Relaxed structures from a DFT study of AlMe2Cl adsorbed on bare AlN(10-10)

They can include metastable forms and reference structures, such as a clean host or a free molecule. Learned potentials proposed many of the starting structures, and made any amorphous part.

A slab (Al49C2ClH6N48), relaxed in r2SCAN+rVV10 with the first 48 atoms held:
106
Lattice="10.556 0 0 -4.6852 8.7729 0 0 0 30" pbc="T T F"
N 8.3 0.931 5.001
N 0.482 2.393 5
N 3.22 3.856 5
N 5.958 5.318 5
N -1.861 6.78 5
N 0.877 8.242 5
Al 1.306 0.851 5.201
Al 4.044 2.313 5.201
Al 6.782 3.775 5.202
Al -1.037 5.237 5.201
Al 1.701 6.699 5.201
Al 4.439 8.161 5.201
Al 6.656 0.716 5.763
N 3.024 0.928 5.84
Al -1.162 2.178 5.763
N 5.762 2.39 5.841
Al 1.576 3.64 5.763
N -2.057 3.853 5.841
Al 4.313 5.102 5.763
N 0.681 5.315 5.84
Al -3.505 6.564 5.763
N 3.419 6.777 5.84
Al -0.767 8.026 5.763
N -4.399 8.239 5.84
N 6.92 0.221 7.64
N -0.898 1.683 7.64
N 1.84 3.146 7.64
N 4.577 4.608 7.64
N -3.241 6.07 7.64
N -0.503 7.532 7.64
Al -0.009 0.019 7.68
Al 2.728 1.482 7.68
Al 5.466 2.944 7.681
Al -2.352 4.406 7.681
Al 0.386 5.868 7.68
Al 3.123 7.33 7.68
Al 5.277 0.003 8.512
N 1.644 0.218 8.535
Al 8.015 1.465 8.512
N 4.381 1.681 8.535
Al 0.197 2.927 8.512
N 7.119 3.143 8.536
Al 2.934 4.389 8.512
N -0.699 4.605 8.535
Al 5.673 5.851 8.512
N 2.038 6.067 8.535
Al -2.146 7.314 8.512
N 4.777 7.529 8.535
Al 1.37 0.73 10.344
N 8.289 0.953 10.322
Al 4.103 2.201 10.344
N 0.472 2.407 10.325
Al 6.843 3.661 10.345
N 3.211 3.88 10.327
Al -0.977 5.125 10.346
N 5.949 5.335 10.318
Al 1.766 6.58 10.344
N -1.877 6.801 10.332
Al 4.498 8.051 10.333
N 0.87 8.257 10.322
Al 6.632 0.755 11.174
N 3.012 0.951 11.211
Al -1.185 2.22 11.177
N 5.746 2.417 11.213
Al 1.557 3.673 11.181
N -2.071 3.882 11.217
Al 4.311 5.135 11.192
N 0.669 5.338 11.212
Al 7.023 6.583 11.2
N 3.42 6.805 11.214
Al -0.782 8.061 11.183
N 6.134 8.254 11.215
N 6.938 0.196 13.005
N 9.664 1.653 13.019
N 1.849 3.111 13.02
N 4.597 4.605 13.015
N 7.301 6.05 13.034
Al 3.126 7.289 13.046
N -0.477 7.507 13.026
Al -4.656 8.769 13.045
Al 2.752 1.44 13.088
Al 5.476 2.92 13.088
Al -2.339 4.383 13.094
Al 0.411 5.827 13.089
Al 7.936 1.597 13.649
Al 5.227 0.119 13.683
Al 0.132 3.037 13.671
Al 2.887 4.485 13.655
Al -2.199 7.412 13.655
N 1.658 0.182 13.826
N 4.394 1.663 13.849
N 7.121 3.136 13.845
N 2.067 6.032 13.827
N -0.688 4.585 13.85
Al 5.645 5.881 13.864
N 4.779 7.538 13.898
Al 4.606 7.865 15.753
H 2.03 7.418 15.893
H 7.092 0.377 16.127
Cl 5.563 5.694 16.128
H -0.394 1.431 16.288
C 2.737 8.119 16.343
H 0.966 0.321 16.392
C -0.097 0.418 16.605
H 2.65 8.039 17.432
H 10.31 0.41 17.691

A slab (Al49C2ClH6N48), relaxed in r2SCAN+rVV10 with the first 48 atoms held:
106
Lattice="10.556 0 0 -4.6852 8.7729 0 0 0 30" pbc="T T F"
N 8.3 0.931 5.001
N 0.482 2.393 5
N 3.22 3.856 5
N 5.958 5.318 5
N -1.861 6.78 5
N 0.877 8.242 5
Al 1.306 0.851 5.201
Al 4.044 2.313 5.201
Al 6.782 3.775 5.202
Al -1.037 5.237 5.201
Al 1.701 6.699 5.201
Al 4.439 8.161 5.201
Al 6.656 0.716 5.763
N 3.024 0.928 5.84
Al -1.162 2.178 5.763
N 5.762 2.39 5.841
Al 1.576 3.64 5.763
N -2.057 3.853 5.841
Al 4.313 5.102 5.763
N 0.681 5.315 5.84
Al -3.505 6.564 5.763
N 3.419 6.777 5.84
Al -0.767 8.026 5.763
N -4.399 8.239 5.84
N 6.92 0.221 7.64
N -0.898 1.683 7.64
N 1.84 3.146 7.64
N 4.577 4.608 7.64
N -3.241 6.07 7.64
N -0.503 7.532 7.64
Al -0.009 0.019 7.68
Al 2.728 1.482 7.68
Al 5.466 2.944 7.681
Al -2.352 4.406 7.681
Al 0.386 5.868 7.68
Al 3.123 7.33 7.68
Al 5.277 0.003 8.512
N 1.644 0.218 8.535
Al 8.015 1.465 8.512
N 4.381 1.681 8.535
Al 0.197 2.927 8.512
N 7.119 3.143 8.536
Al 2.934 4.389 8.512
N -0.699 4.605 8.535
Al 5.673 5.851 8.512
N 2.038 6.067 8.535
Al -2.146 7.314 8.512
N 4.777 7.529 8.535
Al 1.369 0.73 10.345
N 8.289 0.953 10.322
Al 4.103 2.201 10.345
N 0.473 2.407 10.322
Al 6.842 3.661 10.345
N 3.212 3.881 10.33
Al -0.977 5.125 10.344
N 5.948 5.334 10.318
Al 1.766 6.579 10.345
N -1.877 6.801 10.329
Al 4.498 8.05 10.333
N 0.871 8.258 10.324
Al 6.633 0.757 11.176
N 3.012 0.951 11.211
Al -1.182 2.22 11.175
N 5.745 2.418 11.216
Al 1.556 3.672 11.182
N -2.07 3.881 11.214
Al 4.312 5.136 11.198
N 0.669 5.337 11.211
Al 7.024 6.584 11.195
N 3.42 6.805 11.216
Al -0.784 8.06 11.181
N 6.132 8.254 11.216
N 6.94 0.198 13.015
N 9.668 1.655 13.01
N 1.847 3.11 13.023
N 4.601 4.608 13.029
N 7.304 6.051 13.022
Al 3.123 7.286 13.047
N -0.478 7.505 13.021
Al -4.66 8.768 13.048
Al 2.75 1.439 13.088
Al 5.477 2.92 13.093
Al -2.338 4.384 13.09
Al 0.408 5.826 13.088
Al 7.945 1.602 13.645
Al 5.223 0.118 13.674
Al 0.13 3.034 13.679
Al 2.884 4.487 13.654
Al -2.198 7.407 13.654
N 1.658 0.177 13.825
N 4.392 1.661 13.85
N 7.123 3.137 13.845
N -0.69 4.585 13.85
N 2.062 6.033 13.824
Al 5.657 5.889 13.865
N 4.769 7.535 13.902
Al 4.593 7.855 15.76
H 0.674 0.811 16.034
Cl 5.776 5.802 16.132
H 9.633 1.582 16.187
H 2.208 8.64 16.223
H 2.209 6.875 16.262
C -0.335 0.679 16.428
C 2.79 7.755 16.535
H -0.285 0.677 17.522
H 2.836 7.83 17.627

A slab (Al49C2ClH6N48), relaxed in r2SCAN+rVV10 with the first 48 atoms held:
106
Lattice="10.556 0 0 -4.6852 8.7729 0 0 0 30" pbc="T T F"
N 8.3 0.931 5.001
N 0.482 2.393 5
N 3.22 3.856 5
N 5.958 5.318 5
N -1.861 6.78 5
N 0.877 8.242 5
Al 1.306 0.851 5.201
Al 4.044 2.313 5.201
Al 6.782 3.775 5.202
Al -1.037 5.237 5.201
Al 1.701 6.699 5.201
Al 4.439 8.161 5.201
Al 6.656 0.716 5.763
N 3.024 0.928 5.84
Al -1.162 2.178 5.763
N 5.762 2.39 5.841
Al 1.576 3.64 5.763
N -2.057 3.853 5.841
Al 4.313 5.102 5.763
N 0.681 5.315 5.84
Al -3.505 6.564 5.763
N 3.419 6.777 5.84
Al -0.767 8.026 5.763
N -4.399 8.239 5.84
N 6.92 0.221 7.64
N -0.898 1.683 7.64
N 1.84 3.146 7.64
N 4.577 4.608 7.64
N -3.241 6.07 7.64
N -0.503 7.532 7.64
Al -0.009 0.019 7.68
Al 2.728 1.482 7.68
Al 5.466 2.944 7.681
Al -2.352 4.406 7.681
Al 0.386 5.868 7.68
Al 3.123 7.33 7.68
Al 5.277 0.003 8.512
N 1.644 0.218 8.535
Al 8.015 1.465 8.512
N 4.381 1.681 8.535
Al 0.197 2.927 8.512
N 7.119 3.143 8.536
Al 2.934 4.389 8.512
N -0.699 4.605 8.535
Al 5.673 5.851 8.512
N 2.038 6.067 8.535
Al -2.146 7.314 8.512
N 4.777 7.529 8.535
Al 1.375 0.746 10.344
N 8.29 0.953 10.326
N 0.479 2.411 10.309
Al 6.831 3.655 10.316
N 3.204 3.877 10.325
Al -0.963 5.132 10.314
N 5.942 5.336 10.323
N -1.869 6.801 10.321
Al 4.484 8.049 10.346
N 0.874 8.264 10.338
Al 4.112 2.202 10.357
Al 1.749 6.573 10.369
N -2.053 3.856 11.124
Al -3.542 6.633 11.145
Al 6.656 0.754 11.21
N 3.025 0.95 11.221
Al -1.144 2.184 11.212
N 5.769 2.43 11.247
Al 1.541 3.662 11.203
Al 4.284 5.135 11.186
N 3.392 6.799 11.234
Al -0.779 8.057 11.19
N 6.132 8.28 11.2
N 0.63 5.328 11.267
Al -2.334 4.398 12.839
N -0.872 1.698 13.023
N 1.842 3.146 12.985
N 4.598 4.588 13.038
N -3.232 6.053 12.964
N -0.492 7.478 13.048
Al -0.007 0.022 13.082
N 6.935 0.229 13.058
Al 2.749 1.48 13.092
Al 5.508 2.927 13.114
Al 3.113 7.295 13.118
Al 0.356 5.773 13.169
Al 5.605 5.998 13.631
Al -2.225 7.444 13.633
Al 5.213 0.112 13.678
Al 2.864 4.486 13.677
N 1.655 0.208 13.816
Al 8.032 1.516 13.83
N 4.777 7.528 13.841
N 4.412 1.674 13.861
N 7.214 3.219 13.873
N 2.019 6.027 13.883
Al 0.259 2.907 14.006
N -0.854 4.502 13.985
Al 8.354 3.901 15.272
C 0.874 2.683 15.881
H 1.933 2.981 15.954
Cl 8.432 1.67 16.075
H 0.846 1.645 16.218
H -3.07 6.083 16.349
H 0.353 3.289 16.631
C 7.781 5.085 16.701
H 6.927 4.68 17.25
H -1.972 5.248 17.425
